Relaxed point defects in AgP15 (P-1)

Each is one defect in a periodic cell, named by the atoms that it adds and removes. Nearby atoms may have rearranged, and its site needn't be the most stable one. Unless it was free, the lattice is the bulk crystal's, which may come from another functional.

Mo in place of one P atom (Ag4MoP59, charge -1), loosely relaxed in r2SCAN+rVV10:
64
Lattice="4.4186 8.6875 -0.0237 -1.6362 -2.6123 10.7574 9.5523 -8.5548 -0.1244" pbc="T T T"
P 5.9 7.001 0.739
P 8.402 -1.569 0.836
P 2.773 1.297 1.015
P 4.234 4.141 1.025
P 6.777 -4.505 1.058
P 9.716 1.297 1.064
P 6.55 -2.415 1.643
P 0.936 0.269 1.604
P 4.003 6.241 1.569
P 7.929 0.317 1.791
P 2.383 3.281 1.903
P 9.34 3.312 1.869
P 3.116 -2.492 2.169
P 10.079 -2.468 2.238
P 4.393 0.435 2.314
P 5.869 3.35 2.334
P 8.35 -5.315 2.451
P 11.347 0.476 2.469
P 6.401 5.042 3.626
P 8.928 -3.624 3.728
P 3.322 -0.899 3.677
P 4.589 6.329 3.714
P 7.094 -2.347 3.803
P 10.406 -0.963 3.789
P 1.151 -0.263 3.757
P 4.742 2.075 3.751
P 7.187 -6.528 3.891
P 5.15 -5.722 4.011
P 2.739 2.907 4.003
P 8.097 -0.421 4.103
Ag 5.271 -3.505 5.126
Ag 9.35 -7.65 5.358
Ag 6.641 1.125 5.45
Ag 3.237 4.944 5.361
Mo 9.367 -0.953 6.203
P 8.013 -4.725 6.319
P 9.952 -5.596 6.652
P 11.319 -2.232 6.733
P 7.672 -8.832 6.78
P 7.067 3.207 6.777
P 5.806 -7.504 6.977
P 4.161 -2.284 6.993
P 5.176 -0.217 7.035
P 5.072 4.033 7.005
P 1.996 -1.632 7.098
P 3.383 1.084 7.115
P 8.329 -2.764 7.269
P 6.609 -5.575 7.831
P 3.925 2.769 8.415
P 0.953 -2.996 8.453
P 9.164 0.119 8.455
P 2.241 -0.047 8.609
P 9.847 -5.599 8.824
P 8.211 -8.596 8.935
P 2.994 -5.831 8.909
P 11.299 -2.702 8.985
P 4.411 -2.828 9.143
P 9.275 -3.495 9.216
P 5.78 -0.135 9.174
P 7.904 -6.451 9.412
P 5.558 1.97 9.731
P 6.393 -9.419 9.808
P 2.575 -3.839 9.765
P 3.876 -0.879 10.003

Mo in place of one P atom (Ag4MoP59, charge -3), loosely relaxed in r2SCAN+rVV10:
64
Lattice="4.4186 8.6875 -0.0237 -1.6362 -2.6123 10.7574 9.5523 -8.5548 -0.1244" pbc="T T T"
P 5.834 7.024 0.738
P 8.379 -1.585 0.898
P 2.743 1.296 1.007
P 4.212 4.149 1.015
P 6.811 -4.491 1.065
P 9.765 1.291 1.099
P 0.887 0.295 1.6
P 3.956 6.242 1.589
P 6.553 -2.448 1.734
P 7.938 0.345 1.824
P 2.337 3.304 1.858
P 9.376 3.312 1.871
P 3.091 -2.496 2.112
P 10.086 -2.45 2.21
P 4.357 0.452 2.31
P 5.838 3.343 2.326
P 8.406 -5.341 2.419
P 11.367 0.46 2.455
P 3.305 -0.922 3.644
P 6.409 5.035 3.597
P 8.997 -3.626 3.711
P 4.669 2.104 3.75
P 4.579 6.307 3.731
P 1.141 -0.288 3.75
P 7.232 -6.553 3.875
P 10.721 -1.105 3.853
P 5.195 -5.738 4.004
P 7.202 -2.286 3.977
P 7.826 -0.247 3.995
P 2.685 2.957 3.965
Ag 5.373 -3.554 5.171
Ag 3.146 4.935 5.422
Ag 6.499 1.199 5.466
Ag 9.682 -7.732 5.594
Mo 9.159 -0.985 5.894
P 8.072 -4.747 6.225
P 6.139 -7.807 6.6
P 10.01 -5.547 6.713
P 11.24 -2.122 6.676
P 7.039 3.244 6.76
P 8.012 -8.914 6.979
P 4.189 -2.33 7.005
P 5.039 4.044 7.014
P 2.022 -1.666 7.109
P 5.192 -0.252 7.055
P 3.402 1.046 7.126
P 8.048 -2.779 7.179
P 6.545 -5.745 7.485
P 9.223 0.131 8.068
P 3.92 2.743 8.42
P 0.946 -2.995 8.476
P 2.248 -0.076 8.62
P 3.013 -5.849 8.879
P 9.705 -5.54 8.862
P 11.15 -2.658 8.883
P 9.113 -3.421 9.123
P 8.164 -8.551 9.151
P 4.422 -2.864 9.16
P 5.8 -0.153 9.184
P 7.708 -6.386 9.288
P 10.613 -0.697 9.698
P 5.574 1.959 9.714
P 2.575 -3.867 9.769
P 3.89 -0.905 10.012

Mo in place of one P atom (Ag4MoP59, charge -2, atomic moments summing to 0.7 μB), loosely relaxed in r2SCAN+rVV10:
64
Lattice="4.4186 8.6875 -0.0237 -1.6362 -2.6123 10.7574 9.5523 -8.5548 -0.1244" pbc="T T T"
P 5.949 6.998 0.678
P 8.769 -1.761 0.891
P 2.807 1.302 0.941
P 10.003 1.212 0.991
P 4.25 4.162 0.991
P 7.139 -4.595 1.1
P 8.11 0.244 1.511
P 4.054 6.265 1.537
P 6.794 -2.469 1.559
P 0.999 0.261 1.573
P 9.554 3.297 1.622
P 2.407 3.277 1.857
P 3.164 -2.513 2.097
P 4.45 0.427 2.215
P 5.902 3.366 2.281
P 10.172 -2.486 2.577
P 11.422 0.492 2.588
P 8.494 -5.278 2.715
P 3.388 -0.911 3.588
P 6.443 5.056 3.578
P 7.041 -2.202 3.74
P 1.247 -0.205 3.746
P 8.053 -0.142 3.732
P 4.776 2.06 3.664
P 4.655 6.372 3.675
P 5.099 -5.6 3.802
P 7.097 -6.443 3.925
P 10.218 -0.772 3.919
P 2.772 2.857 3.95
P 8.869 -3.53 4.151
Ag 5.392 -3.565 5.198
Ag 6.569 1.182 5.328
Ag 3.367 4.862 5.265
Ag 8.823 -6.555 5.771
Mo 9.422 -3.753 6.437
P 7.627 -8.881 6.647
P 11.498 -2.445 6.703
P 7.149 3.139 6.762
P 5.802 -7.616 6.942
P 7.082 -4.39 6.923
P 4.063 -2.25 6.903
P 5.104 -0.186 6.929
P 5.163 3.996 6.932
P 8.335 -1.609 6.96
P 1.92 -1.583 7.111
P 3.292 1.101 7.091
P 10.05 -5.739 7.919
P 6.43 -6.001 8.325
P 3.931 2.792 8.335
P 0.968 -3.056 8.421
P 9.205 -0.132 8.43
P 7.693 -2.97 8.506
P 2.211 -0.024 8.649
P 8.343 -8.809 8.721
P 3.008 -5.902 8.904
P 11.547 -2.86 8.872
P 4.407 -2.842 9.039
P 5.766 -0.13 9.063
P 8.36 -6.677 9.196
P 9.683 -4.01 9.234
P 2.605 -3.875 9.711
P 10.949 -0.905 9.687
P 5.522 1.953 9.663
P 3.909 -0.903 9.938

Mo in place of one P atom (Ag4MoP59, atomic moments summing to 0.7 μB), loosely relaxed in r2SCAN+rVV10:
64
Lattice="4.4186 8.6875 -0.0237 -1.6362 -2.6123 10.7574 9.5523 -8.5548 -0.1244" pbc="T T T"
P 8.691 -1.707 0.826
P 5.871 7.004 0.794
P 2.733 1.298 1.013
P 9.98 1.26 1.004
P 7.062 -4.538 1.07
P 4.177 4.168 1.076
P 6.734 -2.423 1.534
P 8.079 0.293 1.507
P 0.901 0.283 1.63
P 9.506 3.333 1.643
P 3.957 6.273 1.607
P 2.323 3.277 1.91
P 3.053 -2.487 2.268
P 4.355 0.421 2.322
P 5.808 3.391 2.407
P 10.151 -2.432 2.462
P 11.396 0.564 2.612
P 8.419 -5.28 2.683
P 7.042 -2.184 3.711
P 3.26 -0.858 3.73
P 8.046 -0.104 3.714
P 6.295 5.088 3.724
P 5.039 -5.562 3.806
P 1.088 -0.185 3.817
P 4.691 2.055 3.764
P 4.489 6.381 3.769
P 8.86 -3.507 3.944
P 10.206 -0.762 3.871
P 7.044 -6.39 4.001
P 2.655 2.814 4.007
Ag 5.366 -3.497 5.155
Ag 9.428 -6.941 5.321
Ag 6.572 1.168 5.362
Ag 3.091 4.758 5.398
Mo 9.538 -3.865 6.282
P 7.724 -8.94 6.561
P 7.135 3.163 6.745
P 5.895 -7.665 6.752
P 7.159 -4.373 6.77
P 11.37 -2.412 6.775
P 8.438 -1.644 6.832
P 4.114 -2.263 6.94
P 5.161 -0.207 6.987
P 5.134 4.004 6.982
P 1.968 -1.61 7.147
P 3.355 1.076 7.139
P 10.077 -5.904 7.655
P 6.526 -6.036 8.11
P 9.259 -0.118 8.275
P 7.867 -3.023 8.368
P 3.968 2.762 8.403
P 1.015 -3.063 8.475
P 8.392 -8.837 8.66
P 2.274 -0.06 8.688
P 3.042 -5.911 8.869
P 11.632 -2.785 8.896
P 8.426 -6.687 9.031
P 9.862 -4.135 8.99
P 4.459 -2.864 9.067
P 5.814 -0.15 9.118
P 6.527 -9.501 9.671
P 2.659 -3.911 9.739
P 5.586 1.943 9.709
P 3.956 -0.932 9.99

Mo in place of one P atom (Ag4MoP59, charge +2, atomic moments summing to 0.9 μB), loosely relaxed in r2SCAN+rVV10:
64
Lattice="4.4186 8.6875 -0.0237 -1.6362 -2.6123 10.7574 9.5523 -8.5548 -0.1244" pbc="T T T"
P 5.903 7.013 0.695
P 8.677 -1.666 0.936
P 6.964 -4.448 1.047
P 2.79 1.305 0.973
P 4.245 4.151 0.987
P 9.987 1.32 1.148
P 6.682 -2.334 1.547
P 4.007 6.252 1.526
P 0.952 0.286 1.563
P 8.077 0.347 1.603
P 9.448 3.394 1.704
P 2.376 3.302 1.818
P 3.113 -2.499 2.123
P 4.398 0.461 2.307
P 5.86 3.351 2.331
P 8.393 -5.204 2.587
P 10.146 -2.421 2.598
P 11.445 0.609 2.717
P 3.35 -0.918 3.643
P 6.396 5.056 3.601
P 6.957 -2.092 3.743
P 1.195 -0.281 3.702
P 4.7 2.103 3.747
P 4.594 6.346 3.67
P 8.043 -0.039 3.789
P 5.031 -5.476 3.894
P 8.678 -3.497 3.934
P 10.214 -0.701 3.944
P 2.708 2.974 3.937
P 7.049 -6.215 4.036
Ag 5.175 -3.338 5.055
Ag 3.29 4.962 5.338
Ag 6.557 1.238 5.405
Ag 9.486 -7.914 5.501
P 10.407 -5.72 6.225
Mo 8.201 -5.03 6.153
P 11.244 -2.311 6.729
P 9.092 -1.605 6.666
P 7.716 -8.935 6.826
P 5.886 -7.682 6.767
P 7.075 3.259 6.753
P 4.19 -2.258 7.028
P 5.067 4.074 6.999
P 2.022 -1.62 7.094
P 5.248 -0.208 7.058
P 3.445 1.082 7.089
P 7.948 -3.107 7.629
P 6.532 -5.912 7.753
P 9.527 -5.661 8.245
P 9.164 -0.079 8.248
P 3.921 2.786 8.39
P 0.97 -2.972 8.461
P 2.266 -0.019 8.582
P 2.975 -5.821 8.882
P 11.287 -2.812 8.902
P 8.244 -8.794 8.966
P 4.42 -2.822 9.168
P 5.786 -0.106 9.219
P 9.343 -3.743 9.293
P 7.906 -6.678 9.366
P 5.535 2.007 9.723
P 2.582 -3.837 9.771
P 10.744 -0.843 9.752
P 3.878 -0.86 10.009
